Relaxed structures from a DFT study of these cases:
- a 2-atom Ta cluster on Si(111), with one CH3 on each top Si atom
- a single Ta adatom on Si(111), with one CH3 on each top Si atom
- a 3-atom Ta cluster on Si(111), with one CH3 on each top Si atom
- a 4-atom Ta cluster on Si(111), with one CH3 on each top Si atom
- a 5-atom Ta cluster on Si(111), with one CH3 on each top Si atom
- a 6-atom Ta cluster on Si(111), with one CH3 on each top Si atom

They can include metastable forms and reference structures, such as a clean host or a free molecule. Learned potentials proposed many of the starting structures, and made any amorphous part.

A slab (C9H36Si54Ta5, net moment 0.8 μB), relaxed in PBEsol with the first 27 atoms held:
104
Lattice="11.531 0 0 -5.7655 9.9861 0 0 0 29.4" pbc="T T F"
H 1.919 1.111 2
H 5.762 1.111 2
H 9.606 1.111 2
H -0.003 4.44 2
H 3.841 4.44 2
H 7.684 4.44 2
H -1.925 7.769 2
H 1.919 7.769 2
H 5.762 7.769 2
Si 1.919 1.111 3.496
Si 5.762 1.111 3.496
Si 9.606 1.111 3.496
Si -0.003 4.44 3.496
Si 3.841 4.44 3.496
Si 7.684 4.44 3.496
Si -1.925 7.769 3.496
Si 1.919 7.769 3.496
Si 5.762 7.769 3.496
Si 3.841 0.002 4.28
Si 7.684 0.002 4.28
Si 11.528 0.002 4.28
Si 1.919 3.33 4.28
Si 5.762 3.33 4.28
Si 9.606 3.33 4.28
Si -0.003 6.659 4.28
Si 3.841 6.659 4.28
Si 7.684 6.659 4.28
Si 3.838 0.003 6.625
Si 7.684 0.002 6.627
Si 11.528 0.001 6.624
Si 1.921 3.333 6.622
Si 5.765 3.33 6.627
Si 9.608 3.328 6.626
Si -3.846 6.66 6.624
Si -0.003 6.659 6.62
Si 3.841 6.658 6.622
Si 0.002 2.221 7.394
Si 3.841 2.223 7.397
Si 7.686 2.22 7.408
Si -1.922 5.549 7.393
Si 5.763 5.55 7.397
Si 1.917 5.552 7.395
Si -3.848 8.878 7.399
Si -0.006 8.877 7.393
Si 3.84 8.876 7.396
Si 0.007 2.223 9.738
Si 3.829 2.227 9.743
Si -1.91 5.552 9.738
Si 1.913 5.553 9.739
Si 5.752 5.555 9.742
Si -3.85 8.879 9.745
Si -0.004 8.859 9.738
Si 3.842 8.867 9.74
Si 7.696 2.21 9.763
Si 1.919 1.108 10.539
Si 5.75 1.099 10.491
Si 9.63 1.097 10.52
Si 0.001 4.435 10.538
Si 3.831 4.447 10.52
Si 7.689 4.449 10.493
Si -1.933 7.767 10.53
Si 1.921 7.769 10.537
Si 5.764 7.769 10.541
C 1.938 1.101 12.447
C 5.728 1.082 12.421
C 9.679 1.083 12.43
C 0.024 4.425 12.443
C 3.81 4.494 12.428
C 7.728 4.497 12.424
C -1.942 7.752 12.44
C 1.893 7.78 12.443
C 5.749 7.781 12.449
H 8.173 5.459 12.748
H 10.297 0.25 12.802
H 2.529 0.253 12.828
H 6.417 0.287 12.78
H 4.69 0.914 12.774
H 10.096 2.03 12.815
H 6.088 2.098 12.76
H 0.709 3.647 12.816
H 8.353 3.633 12.78
H 2.798 4.3 12.817
H 6.672 4.411 12.804
H 0.366 5.394 12.838
H 4.138 5.484 12.789
H -1.314 6.936 12.833
H -2.966 7.621 12.825
H 0.875 7.593 12.818
H 4.721 7.702 12.834
H -1.555 8.7 12.845
H 6.185 8.716 12.837
H 0.919 1.004 12.852
H 8.657 0.974 12.854
H 2.377 2.027 12.851
H 4.496 3.738 12.869
H -0.971 4.216 12.871
H 6.324 6.94 12.871
H 2.551 6.999 12.854
H 2.23 8.749 12.851
Ta 6.065 1.55 14.884
Ta 7.514 4.029 14.868
Ta 8.494 1.793 15.379
Ta 5.112 3.773 15.497
Ta 6.846 2.772 17.078

A slab (C9H36Si54Ta5, net moment 0.9 μB), relaxed in rev-vdW-DF2 with the first 27 atoms held:
104
Lattice="11.531 0 0 -5.7655 9.9861 0 0 0 29.4" pbc="T T F"
H 1.919 1.111 2
H 5.762 1.111 2
H 9.606 1.111 2
H -0.003 4.44 2
H 3.841 4.44 2
H 7.684 4.44 2
H -1.925 7.769 2
H 1.919 7.769 2
H 5.762 7.769 2
Si 1.919 1.111 3.496
Si 5.762 1.111 3.496
Si 9.606 1.111 3.496
Si -0.003 4.44 3.496
Si 3.841 4.44 3.496
Si 7.684 4.44 3.496
Si -1.925 7.769 3.496
Si 1.919 7.769 3.496
Si 5.762 7.769 3.496
Si 3.841 0.002 4.28
Si 7.684 0.002 4.28
Si 11.528 0.002 4.28
Si 1.919 3.33 4.28
Si 5.762 3.33 4.28
Si 9.606 3.33 4.28
Si -0.003 6.659 4.28
Si 3.841 6.659 4.28
Si 7.684 6.659 4.28
Si 3.839 0.002 6.636
Si 7.684 0.001 6.638
Si 11.529 0.001 6.636
Si 1.921 3.333 6.634
Si 5.763 3.33 6.638
Si 9.607 3.328 6.638
Si -3.846 6.66 6.636
Si -0.004 6.659 6.632
Si 3.841 6.657 6.634
Si 0.002 2.221 7.421
Si 3.841 2.221 7.424
Si 7.684 2.221 7.432
Si -1.924 5.549 7.423
Si 1.916 5.552 7.422
Si 5.764 5.55 7.424
Si -3.847 8.878 7.428
Si -0.005 8.877 7.423
Si 3.841 8.875 7.422
Si 0.005 2.222 9.774
Si 3.833 2.224 9.78
Si 7.693 2.213 9.795
Si -1.914 5.551 9.78
Si 1.913 5.554 9.776
Si 5.757 5.554 9.78
Si -3.849 8.879 9.786
Si -0.003 8.866 9.78
Si 3.842 8.87 9.776
Si 1.919 1.11 10.585
Si 5.755 1.104 10.553
Si 9.624 1.101 10.561
Si 0.001 4.435 10.583
Si 3.833 4.446 10.559
Si 7.687 4.445 10.554
Si -1.929 7.767 10.58
Si 1.921 7.769 10.583
Si 5.763 7.769 10.586
C 1.931 1.111 12.503
C 5.731 1.078 12.489
C 9.655 1.093 12.473
C 0.011 4.429 12.498
C 3.82 4.478 12.471
C 7.713 4.478 12.491
C -1.936 7.755 12.499
C 1.906 7.784 12.498
C 5.756 7.774 12.503
H 4.696 0.923 12.838
H 8.149 5.433 12.83
H 4.158 5.456 12.846
H 2.514 0.264 12.893
H 6.389 0.268 12.85
H 10.268 0.264 12.856
H 0.912 1.026 12.906
H 8.641 0.985 12.896
H 2.375 2.035 12.901
H 10.07 2.034 12.865
H 6.104 2.061 12.864
H 0.671 3.638 12.884
H 8.33 3.629 12.859
H 4.491 3.714 12.903
H -0.993 4.248 12.91
H 2.81 4.294 12.865
H 6.672 4.387 12.871
H 0.371 5.389 12.895
H -1.32 6.934 12.893
H 6.331 6.93 12.913
H 2.545 6.989 12.907
H -2.958 7.636 12.888
H 0.889 7.626 12.885
H 4.732 7.695 12.896
H -1.536 8.697 12.902
H 2.271 8.743 12.895
H 6.196 8.702 12.896
Ta 6.022 1.552 15.17
Ta 7.468 4.022 15.156
Ta 8.449 1.792 15.742
Ta 5.051 3.782 15.777
Ta 6.766 2.788 17.397

A slab (C9H36Si54Ta6, net moment 2 μB), relaxed in r2SCAN+rVV10 with the first 27 atoms held:
105
Lattice="11.531 0 0 -5.7655 9.9861 0 0 0 29.4" pbc="T T F"
H 1.919 1.111 2
H 5.762 1.111 2
H 9.606 1.111 2
H -0.003 4.44 2
H 3.841 4.44 2
H 7.684 4.44 2
H -1.925 7.769 2
H 1.919 7.769 2
H 5.762 7.769 2
Si 1.919 1.111 3.496
Si 5.762 1.111 3.496
Si 9.606 1.111 3.496
Si -0.003 4.44 3.496
Si 3.841 4.44 3.496
Si 7.684 4.44 3.496
Si -1.925 7.769 3.496
Si 1.919 7.769 3.496
Si 5.762 7.769 3.496
Si 3.841 0.002 4.28
Si 7.684 0.002 4.28
Si 11.528 0.002 4.28
Si 1.919 3.33 4.28
Si 5.762 3.33 4.28
Si 9.606 3.33 4.28
Si -0.003 6.659 4.28
Si 3.841 6.659 4.28
Si 7.684 6.659 4.28
Si 3.838 0.004 6.635
Si 7.683 0.001 6.634
Si 11.524 0.005 6.632
Si 1.915 3.333 6.632
Si 5.76 3.333 6.633
Si 9.607 3.329 6.628
Si -0.005 6.66 6.634
Si 3.837 6.661 6.634
Si 7.68 6.661 6.633
Si -0.007 2.224 7.427
Si 3.835 2.225 7.422
Si 7.683 2.224 7.417
Si -1.931 5.547 7.415
Si 1.914 5.552 7.427
Si 5.756 5.553 7.427
Si -3.854 8.883 7.421
Si -0.007 8.88 7.428
Si 3.838 8.881 7.426
Si -0.005 2.227 9.781
Si 3.826 2.234 9.774
Si 7.697 2.231 9.768
Si -1.929 5.533 9.766
Si 1.914 5.554 9.78
Si 5.755 5.556 9.781
Si -3.865 8.891 9.773
Si 0 8.876 9.785
Si 3.837 8.883 9.779
Si 5.761 1.13 10.528
Si -1.945 7.76 10.522
Si 1.911 1.12 10.584
Si 9.605 1.113 10.583
Si -0.007 4.446 10.584
Si 3.833 4.449 10.584
Si 7.672 4.445 10.577
Si 1.922 7.769 10.585
Si 5.754 7.774 10.585
C 5.781 1.159 12.447
C -1.983 7.723 12.438
C 1.897 1.146 12.483
C 9.608 1.111 12.486
C 3.821 4.449 12.489
C 7.662 4.425 12.483
C -0.029 4.46 12.487
C 1.943 7.766 12.485
C 5.76 7.77 12.49
H 6.402 0.319 12.806
H 4.743 1.033 12.81
H 6.191 2.107 12.809
H -1.328 6.921 12.804
H -3.01 7.567 12.786
H -1.603 8.711 12.796
H 10.251 0.318 12.872
H 2.538 0.378 12.927
H 8.608 0.946 12.893
H 0.888 0.993 12.871
H 2.254 2.106 12.86
H 9.976 2.06 12.88
H 4.409 3.624 12.895
H 8.26 3.599 12.873
H 0.582 3.653 12.893
H -1.043 4.332 12.87
H 6.646 4.319 12.869
H 2.806 4.35 12.876
H 8.071 5.349 12.893
H 0.361 5.401 12.883
H 4.237 5.379 12.881
H 2.534 6.931 12.867
H 6.335 6.928 12.88
H 0.941 7.686 12.919
H 4.746 7.688 12.886
H 2.377 8.687 12.879
H 6.199 8.688 12.888
Ta 5.457 0.539 14.995
Ta -1.641 8.243 14.98
Ta 0.378 8.584 16.499
Ta 3.483 0.153 16.564
Ta 5.511 0.508 18.035
Ta -1.593 8.203 18.039

A slab (C9H36Si54Ta6, net moment 2 μB), relaxed in r2SCAN+rVV10 with the first 27 atoms held:
105
Lattice="11.531 0 0 -5.7655 9.9861 0 0 0 29.4" pbc="T T F"
H 1.919 1.111 2
H 5.762 1.111 2
H 9.606 1.111 2
H -0.003 4.44 2
H 3.841 4.44 2
H 7.684 4.44 2
H -1.925 7.769 2
H 1.919 7.769 2
H 5.762 7.769 2
Si 1.919 1.111 3.496
Si 5.762 1.111 3.496
Si 9.606 1.111 3.496
Si -0.003 4.44 3.496
Si 3.841 4.44 3.496
Si 7.684 4.44 3.496
Si -1.925 7.769 3.496
Si 1.919 7.769 3.496
Si 5.762 7.769 3.496
Si 3.841 0.002 4.28
Si 7.684 0.002 4.28
Si 11.528 0.002 4.28
Si 1.919 3.33 4.28
Si 5.762 3.33 4.28
Si 9.606 3.33 4.28
Si -0.003 6.659 4.28
Si 3.841 6.659 4.28
Si 7.684 6.659 4.28
Si 3.837 0.002 6.634
Si 7.681 0.002 6.635
Si 11.526 0.003 6.631
Si 1.914 3.33 6.626
Si 5.761 3.333 6.633
Si 9.606 3.331 6.631
Si -0.008 6.661 6.634
Si 3.838 6.659 6.633
Si 7.681 6.66 6.633
Si -0.006 2.222 7.423
Si 3.833 2.226 7.415
Si 7.683 2.224 7.421
Si -1.931 5.549 7.423
Si 1.912 5.548 7.415
Si 5.758 5.553 7.427
Si -3.853 8.881 7.424
Si -0.008 8.882 7.431
Si 3.837 8.88 7.421
Si -0.006 2.225 9.775
Si 3.819 2.237 9.765
Si 7.693 2.236 9.774
Si 1.908 5.538 9.765
Si -1.93 5.552 9.775
Si 5.758 5.557 9.78
Si -3.854 8.883 9.775
Si -0.015 8.881 9.79
Si 3.845 8.886 9.773
Si 5.751 1.14 10.525
Si 1.921 7.76 10.535
Si 1.911 1.113 10.579
Si 9.605 1.117 10.575
Si -0.015 4.442 10.582
Si 3.833 4.452 10.576
Si 7.677 4.45 10.582
Si -1.943 7.767 10.576
Si 5.757 7.774 10.583
C 5.728 1.178 12.449
C 1.937 7.7 12.449
C 1.926 1.114 12.483
C 9.638 1.103 12.475
C -0.032 4.427 12.485
C 7.663 4.43 12.488
C 3.811 4.457 12.482
C -1.971 7.737 12.474
C 5.754 7.772 12.489
H 10.293 0.311 12.843
H 6.394 0.36 12.807
H 4.702 1.001 12.802
H 6.098 2.146 12.813
H 2.54 6.861 12.806
H -2.992 7.633 12.849
H 0.9 7.577 12.801
H 2.363 8.642 12.829
H 2.539 0.301 12.878
H 8.652 0.929 12.919
H 0.918 0.991 12.884
H 2.322 2.054 12.873
H 10.01 2.052 12.867
H 0.594 3.622 12.876
H 4.395 3.629 12.889
H 8.221 3.576 12.88
H -1.045 4.272 12.861
H 2.794 4.364 12.868
H 6.643 4.367 12.872
H 8.113 5.337 12.896
H 0.331 5.365 12.91
H 4.236 5.381 12.878
H -1.385 6.906 12.873
H 6.343 6.939 12.878
H 4.744 7.682 12.892
H -1.555 8.648 12.913
H 6.184 8.695 12.883
Ta 5.949 0.652 15.015
Ta 1.381 8.433 15.038
Ta 8.344 0.383 16.172
Ta -0.77 8.157 16.389
Ta 6.246 0.028 17.52
Ta 1.635 7.778 17.48

A slab (C9H36Si54Ta6, net moment 2 μB), relaxed in r2SCAN+rVV10 with the first 27 atoms held:
105
Lattice="11.531 0 0 -5.7655 9.9861 0 0 0 29.4" pbc="T T F"
H 1.919 1.111 2
H 5.762 1.111 2
H 9.606 1.111 2
H -0.003 4.44 2
H 3.841 4.44 2
H 7.684 4.44 2
H -1.925 7.769 2
H 1.919 7.769 2
H 5.762 7.769 2
Si 1.919 1.111 3.496
Si 5.762 1.111 3.496
Si 9.606 1.111 3.496
Si -0.003 4.44 3.496
Si 3.841 4.44 3.496
Si 7.684 4.44 3.496
Si -1.925 7.769 3.496
Si 1.919 7.769 3.496
Si 5.762 7.769 3.496
Si 3.841 0.002 4.28
Si 7.684 0.002 4.28
Si 11.528 0.002 4.28
Si 1.919 3.33 4.28
Si 5.762 3.33 4.28
Si 9.606 3.33 4.28
Si -0.003 6.659 4.28
Si 3.841 6.659 4.28
Si 7.684 6.659 4.28
Si -0.004 0.005 6.633
Si 3.842 0.003 6.63
Si 7.68 0.002 6.627
Si 1.916 3.332 6.633
Si 5.758 3.332 6.634
Si 9.604 3.331 6.633
Si -0.005 6.661 6.632
Si 3.838 6.66 6.634
Si 7.681 6.66 6.635
Si -0.007 2.224 7.426
Si 3.835 2.221 7.423
Si 7.678 2.22 7.417
Si -1.929 5.552 7.422
Si 1.913 5.552 7.424
Si 5.758 5.551 7.43
Si -3.847 8.882 7.419
Si -0.005 8.88 7.424
Si 3.834 8.884 7.415
Si -0.006 2.227 9.78
Si 3.833 2.223 9.774
Si 7.675 2.207 9.768
Si -1.92 5.559 9.774
Si 1.912 5.556 9.776
Si 5.748 5.554 9.789
Si -3.84 8.893 9.769
Si -0.005 8.881 9.776
Si 3.819 8.893 9.764
Si 7.684 4.43 10.533
Si 5.75 7.798 10.527
Si 1.911 1.119 10.584
Si 5.748 1.113 10.579
Si 9.601 1.12 10.577
Si -0.007 4.445 10.581
Si 3.822 4.438 10.575
Si -1.928 7.777 10.574
Si 1.912 7.772 10.581
C 5.758 7.834 12.437
C 1.898 1.102 12.488
C 5.735 1.109 12.483
C 9.581 1.126 12.484
C -0.008 4.443 12.486
C 3.79 4.411 12.477
C 7.696 4.405 12.461
C -1.893 7.775 12.474
C 1.934 7.775 12.485
H 8.299 3.565 12.829
H 2.768 4.305 12.844
H 6.656 4.322 12.825
H 8.128 5.362 12.804
H 6.456 7.04 12.762
H 4.759 7.626 12.836
H 6.115 8.802 12.803
H 2.459 0.254 12.888
H 6.368 0.313 12.88
H 10.159 0.296 12.895
H 0.879 1.033 12.875
H 4.724 0.951 12.863
H 8.562 1.039 12.867
H 2.341 2.014 12.892
H 10.011 2.049 12.876
H 6.093 2.057 12.89
H 0.578 3.609 12.877
H 4.376 3.577 12.869
H -1.02 4.353 12.886
H 4.207 5.323 12.915
H 0.419 5.366 12.882
H -1.25 6.976 12.851
H 2.559 6.97 12.877
H -2.879 7.623 12.922
H 0.93 7.644 12.891
H -1.507 8.72 12.86
H 2.327 8.718 12.872
Ta 7.415 4.936 15.042
Ta 6.19 7.126 15.062
Ta 4.975 5.155 16.108
Ta -3.252 7.406 16.501
Ta 7.015 5.505 17.542
Ta 5.831 7.729 17.507

A slab (C9H36Si54Ta6, net moment 2 μB), relaxed in r2SCAN+rVV10 with the first 27 atoms held:
105
Lattice="11.531 0 0 -5.7655 9.9861 0 0 0 29.4" pbc="T T F"
H 1.919 1.111 2
H 5.762 1.111 2
H 9.606 1.111 2
H -0.003 4.44 2
H 3.841 4.44 2
H 7.684 4.44 2
H -1.925 7.769 2
H 1.919 7.769 2
H 5.762 7.769 2
Si 1.919 1.111 3.496
Si 5.762 1.111 3.496
Si 9.606 1.111 3.496
Si -0.003 4.44 3.496
Si 3.841 4.44 3.496
Si 7.684 4.44 3.496
Si -1.925 7.769 3.496
Si 1.919 7.769 3.496
Si 5.762 7.769 3.496
Si 3.841 0.002 4.28
Si 7.684 0.002 4.28
Si 11.528 0.002 4.28
Si 1.919 3.33 4.28
Si 5.762 3.33 4.28
Si 9.606 3.33 4.28
Si -0.003 6.659 4.28
Si 3.841 6.659 4.28
Si 7.684 6.659 4.28
Si 3.838 0.003 6.634
Si 11.525 0.004 6.634
Si 1.915 3.332 6.634
Si 5.757 3.331 6.633
Si 9.604 3.33 6.633
Si -0.001 6.662 6.63
Si 3.835 6.663 6.632
Si 7.682 6.663 6.633
Si 1.915 9.985 6.63
Si -0.008 2.223 7.428
Si 3.834 2.223 7.427
Si 7.678 2.218 7.415
Si -1.924 5.554 7.414
Si 1.915 5.551 7.428
Si 5.755 5.555 7.417
Si -3.852 8.882 7.427
Si -0.009 8.879 7.426
Si 3.835 8.882 7.427
Si -0.008 2.226 9.782
Si 3.834 2.225 9.78
Si 7.677 2.205 9.764
Si -1.911 5.565 9.764
Si 1.915 5.554 9.783
Si 5.745 5.564 9.767
Si -3.852 8.885 9.781
Si -0.008 8.881 9.78
Si 3.834 8.884 9.781
Si 7.682 4.444 10.487
Si 1.911 1.118 10.581
Si 5.75 1.114 10.58
Si 9.6 1.117 10.581
Si -0.007 4.444 10.583
Si 3.834 4.442 10.58
Si -1.934 7.777 10.581
Si 1.912 7.774 10.581
Si 5.755 7.779 10.578
C 7.674 4.437 12.401
C 1.902 1.114 12.487
C 5.734 1.091 12.483
C 9.577 1.13 12.487
C -0.008 4.447 12.488
C 3.841 4.441 12.485
C -1.945 7.754 12.485
C 1.904 7.771 12.486
C 5.728 7.792 12.483
H 6.639 4.277 12.738
H 8.316 3.624 12.768
H 8.048 5.406 12.762
H 2.49 0.283 12.88
H 6.345 0.275 12.872
H 10.167 0.304 12.89
H 0.885 1.017 12.872
H 4.717 0.953 12.855
H 8.56 1.035 12.875
H 2.322 2.041 12.882
H 6.116 2.019 12.919
H 9.994 2.059 12.883
H 0.603 3.631 12.878
H 4.434 3.614 12.882
H -1.013 4.33 12.9
H 2.829 4.343 12.882
H 0.397 5.382 12.877
H 4.265 5.365 12.885
H -1.345 6.928 12.874
H 2.518 6.958 12.878
H 6.335 6.991 12.915
H -2.956 7.64 12.884
H 0.891 7.642 12.871
H 4.708 7.668 12.854
H -1.535 8.681 12.89
H 2.296 8.71 12.88
H 6.115 8.737 12.869
Ta 7.504 4.5 14.986
Ta 6.212 6.25 16.29
Ta 5.814 3.223 16.386
Ta -2.708 5.915 16.634
Ta 8.427 2.898 16.724
Ta 7.124 4.643 18.015

A slab (C9H36Si54Ta6, net moment 1.9 μB), relaxed in r2SCAN+rVV10 with the first 27 atoms held:
105
Lattice="11.531 0 0 -5.7655 9.9861 0 0 0 29.4" pbc="T T F"
H 1.919 1.111 2
H 5.762 1.111 2
H 9.606 1.111 2
H -0.003 4.44 2
H 3.841 4.44 2
H 7.684 4.44 2
H -1.925 7.769 2
H 1.919 7.769 2
H 5.762 7.769 2
Si 1.919 1.111 3.496
Si 5.762 1.111 3.496
Si 9.606 1.111 3.496
Si -0.003 4.44 3.496
Si 3.841 4.44 3.496
Si 7.684 4.44 3.496
Si -1.925 7.769 3.496
Si 1.919 7.769 3.496
Si 5.762 7.769 3.496
Si 3.841 0.002 4.28
Si 7.684 0.002 4.28
Si 11.528 0.002 4.28
Si 1.919 3.33 4.28
Si 5.762 3.33 4.28
Si 9.606 3.33 4.28
Si -0.003 6.659 4.28
Si 3.841 6.659 4.28
Si 7.684 6.659 4.28
Si 3.841 0.002 6.63
Si 7.686 -0.001 6.628
Si 11.527 0.004 6.626
Si -1.921 3.327 6.622
Si 1.918 3.332 6.626
Si 5.763 3.332 6.628
Si -0.002 6.658 6.628
Si 3.841 6.659 6.628
Si 7.682 6.659 6.627
Si -0.002 2.222 7.411
Si 3.84 2.223 7.404
Si 7.688 2.221 7.399
Si -1.926 5.544 7.397
Si 1.92 5.549 7.411
Si 5.762 5.55 7.411
Si -3.848 8.88 7.405
Si -0.002 8.877 7.411
Si 3.844 8.878 7.41
Si 7.704 2.227 9.745
Si -1.924 5.526 9.742
Si -0.001 2.221 9.76
Si 3.829 2.23 9.752
Si 1.919 5.548 9.759
Si 5.76 5.551 9.761
Si -3.861 8.885 9.752
Si 0.006 8.87 9.765
Si 3.842 8.878 9.759
Si 5.769 1.126 10.49
Si 7.679 4.439 10.548
Si -1.939 7.752 10.486
Si 1.918 1.114 10.553
Si 9.612 1.107 10.554
Si 0 4.439 10.555
Si 3.84 4.443 10.557
Si 1.93 7.763 10.557
Si 5.761 7.767 10.557
C 5.796 1.156 12.416
C -1.965 7.714 12.408
C 1.909 1.146 12.454
C 9.622 1.109 12.46
C 3.838 4.447 12.463
C 7.677 4.42 12.456
C -0.015 4.461 12.461
C 1.963 7.762 12.46
C 5.779 7.768 12.464
H -1.55 8.696 12.75
H 6.404 0.302 12.765
H 10.253 0.306 12.844
H 0.901 0.995 12.845
H 4.752 1.045 12.768
H 2.267 2.108 12.827
H 6.223 2.098 12.779
H 10.008 2.052 12.85
H 8.271 3.59 12.844
H -1.029 4.342 12.848
H 6.662 4.321 12.845
H -1.331 6.892 12.769
H 2.552 6.923 12.837
H -2.996 7.589 12.764
H 2.407 8.681 12.849
H 2.551 0.378 12.898
H 8.621 0.963 12.871
H 0.591 3.649 12.867
H 4.416 3.613 12.868
H 2.822 4.362 12.855
H 8.093 5.343 12.865
H 0.386 5.399 12.85
H 4.269 5.37 12.852
H 6.349 6.921 12.852
H 0.963 7.685 12.899
H 4.768 7.696 12.868
H 6.23 8.683 12.857
Ta 5.459 0.56 14.915
Ta -1.64 8.259 14.896
Ta 0.377 8.601 16.42
Ta 3.482 0.167 16.486
Ta 5.514 0.534 17.937
Ta -1.598 8.213 17.944

A slab (C9H36Si54Ta6, net moment 1.9 μB), relaxed in PBEsol with the first 27 atoms held:
105
Lattice="11.531 0 0 -5.7655 9.9861 0 0 0 29.4" pbc="T T F"
H 1.919 1.111 2
H 5.762 1.111 2
H 9.606 1.111 2
H -0.003 4.44 2
H 3.841 4.44 2
H 7.684 4.44 2
H -1.925 7.769 2
H 1.919 7.769 2
H 5.762 7.769 2
Si 1.919 1.111 3.496
Si 5.762 1.111 3.496
Si 9.606 1.111 3.496
Si -0.003 4.44 3.496
Si 3.841 4.44 3.496
Si 7.684 4.44 3.496
Si -1.925 7.769 3.496
Si 1.919 7.769 3.496
Si 5.762 7.769 3.496
Si 3.841 0.002 4.28
Si 7.684 0.002 4.28
Si 11.528 0.002 4.28
Si 1.919 3.33 4.28
Si 5.762 3.33 4.28
Si 9.606 3.33 4.28
Si -0.003 6.659 4.28
Si 3.841 6.659 4.28
Si 7.684 6.659 4.28
Si -0.003 0.004 6.623
Si 3.842 0.002 6.627
Si -1.922 3.327 6.62
Si 1.919 3.332 6.624
Si 5.763 3.331 6.625
Si -0.002 6.658 6.626
Si 3.84 6.66 6.624
Si 7.682 6.66 6.625
Si 1.921 9.985 6.626
Si -0.001 2.222 7.402
Si 3.84 2.222 7.399
Si 7.687 2.22 7.392
Si -1.927 5.545 7.39
Si 1.919 5.55 7.402
Si 5.761 5.55 7.401
Si -3.847 8.881 7.399
Si -0.002 8.877 7.407
Si 3.844 8.878 7.401
Si 0 2.22 9.748
Si 3.829 2.229 9.745
Si 7.705 2.226 9.737
Si -1.924 5.524 9.733
Si 1.919 5.548 9.748
Si 5.759 5.551 9.747
Si -3.862 8.886 9.745
Si 3.841 8.878 9.746
Si 0.007 8.868 9.76
Si 1.917 1.114 10.545
Si 5.77 1.124 10.482
Si 9.614 1.107 10.54
Si 0.001 4.438 10.54
Si 3.841 4.444 10.543
Si 7.677 4.439 10.533
Si -1.94 7.75 10.476
Si 1.932 7.761 10.548
Si 5.759 7.766 10.542
C 9.628 1.108 12.445
C 1.894 1.163 12.446
C 5.797 1.15 12.412
C 7.669 4.419 12.44
C -0.02 4.462 12.446
C 3.834 4.453 12.449
C -1.962 7.717 12.403
C 5.776 7.763 12.449
C 1.985 7.76 12.451
H -1.55 8.722 12.733
H 6.426 0.294 12.76
H 10.302 0.325 12.827
H 0.88 0.965 12.828
H 4.739 1.018 12.761
H 6.211 2.111 12.775
H 9.98 2.076 12.835
H 2.199 2.159 12.805
H 8.3 3.606 12.832
H -1.039 4.301 12.83
H 2.811 4.341 12.839
H 6.646 4.279 12.825
H 0.346 5.425 12.838
H 4.242 5.4 12.836
H -1.307 6.895 12.759
H 2.602 6.924 12.817
H 6.376 6.924 12.836
H -3.004 7.582 12.758
H 2.425 8.695 12.833
H 6.202 8.699 12.847
H 2.577 0.431 12.919
H 8.627 0.915 12.864
H 4.44 3.631 12.862
H 0.622 3.667 12.857
H 8.049 5.367 12.853
H 0.986 7.668 12.915
H 4.757 7.658 12.852
Ta -1.636 8.26 14.835
Ta 5.464 0.561 14.858
Ta 3.492 0.162 16.426
Ta 0.378 8.6 16.355
Ta 5.523 0.534 17.866
Ta -1.589 8.211 17.878

A slab (C9H36Si54Ta6, net moment 1.9 μB), relaxed in rev-vdW-DF2 with the first 27 atoms held:
105
Lattice="11.531 0 0 -5.7655 9.9861 0 0 0 29.4" pbc="T T F"
H 1.919 1.111 2
H 5.762 1.111 2
H 9.606 1.111 2
H -0.003 4.44 2
H 3.841 4.44 2
H 7.684 4.44 2
H -1.925 7.769 2
H 1.919 7.769 2
H 5.762 7.769 2
Si 1.919 1.111 3.496
Si 5.762 1.111 3.496
Si 9.606 1.111 3.496
Si -0.003 4.44 3.496
Si 3.841 4.44 3.496
Si 7.684 4.44 3.496
Si -1.925 7.769 3.496
Si 1.919 7.769 3.496
Si 5.762 7.769 3.496
Si 3.841 0.002 4.28
Si 7.684 0.002 4.28
Si 11.528 0.002 4.28
Si 1.919 3.33 4.28
Si 5.762 3.33 4.28
Si 9.606 3.33 4.28
Si -0.003 6.659 4.28
Si 3.841 6.659 4.28
Si 7.684 6.659 4.28
Si 3.841 0.002 6.638
Si 7.686 -0.001 6.637
Si 11.527 0.004 6.635
Si -1.921 3.327 6.631
Si 1.918 3.332 6.635
Si 5.763 3.332 6.636
Si -0.002 6.658 6.637
Si 3.841 6.659 6.636
Si 7.682 6.659 6.636
Si -0.001 2.222 7.428
Si 3.84 2.223 7.422
Si 7.688 2.221 7.417
Si -1.926 5.545 7.415
Si 1.919 5.549 7.427
Si 5.762 5.55 7.427
Si -3.848 8.88 7.422
Si -0.002 8.877 7.428
Si 3.843 8.878 7.427
Si -0.001 2.22 9.785
Si 3.831 2.229 9.777
Si 7.702 2.225 9.771
Si -1.924 5.528 9.768
Si 1.919 5.548 9.784
Si 5.76 5.55 9.784
Si -3.861 8.885 9.777
Si 0.006 8.87 9.789
Si 3.842 8.878 9.783
Si 5.769 1.123 10.527
Si -1.938 7.753 10.52
Si 1.919 1.113 10.582
Si 9.612 1.107 10.583
Si 0.001 4.439 10.583
Si 3.841 4.443 10.586
Si 7.679 4.439 10.577
Si 1.929 7.762 10.586
Si 5.76 7.767 10.586
C 1.911 1.141 12.493
C 9.62 1.108 12.499
C 5.798 1.155 12.461
C 3.838 4.444 12.503
C 7.676 4.424 12.495
C -0.014 4.459 12.499
C -1.961 7.715 12.453
C 1.956 7.762 12.499
C 5.775 7.767 12.503
H 6.42 0.308 12.821
H 4.753 1.039 12.826
H 6.218 2.11 12.818
H -1.317 6.892 12.812
H -2.997 7.58 12.809
H -1.555 8.7 12.806
H 10.274 0.314 12.887
H 2.581 0.385 12.937
H 8.614 0.936 12.909
H 0.901 0.955 12.887
H 2.242 2.12 12.87
H 9.985 2.067 12.893
H 4.435 3.615 12.908
H 8.294 3.604 12.889
H 0.614 3.654 12.907
H -1.033 4.316 12.89
H 2.817 4.341 12.897
H 6.656 4.301 12.886
H 0.369 5.413 12.891
H 4.256 5.382 12.895
H 8.073 5.365 12.902
H 2.563 6.929 12.881
H 6.363 6.924 12.895
H 0.949 7.666 12.936
H 4.756 7.676 12.906
H 2.385 8.695 12.892
H 6.211 8.695 12.899
Ta 5.457 0.568 15.046
Ta -1.647 8.263 15.02
Ta 3.468 0.175 16.613
Ta 0.374 8.601 16.552
Ta 5.505 0.54 18.086
Ta -1.611 8.214 18.09
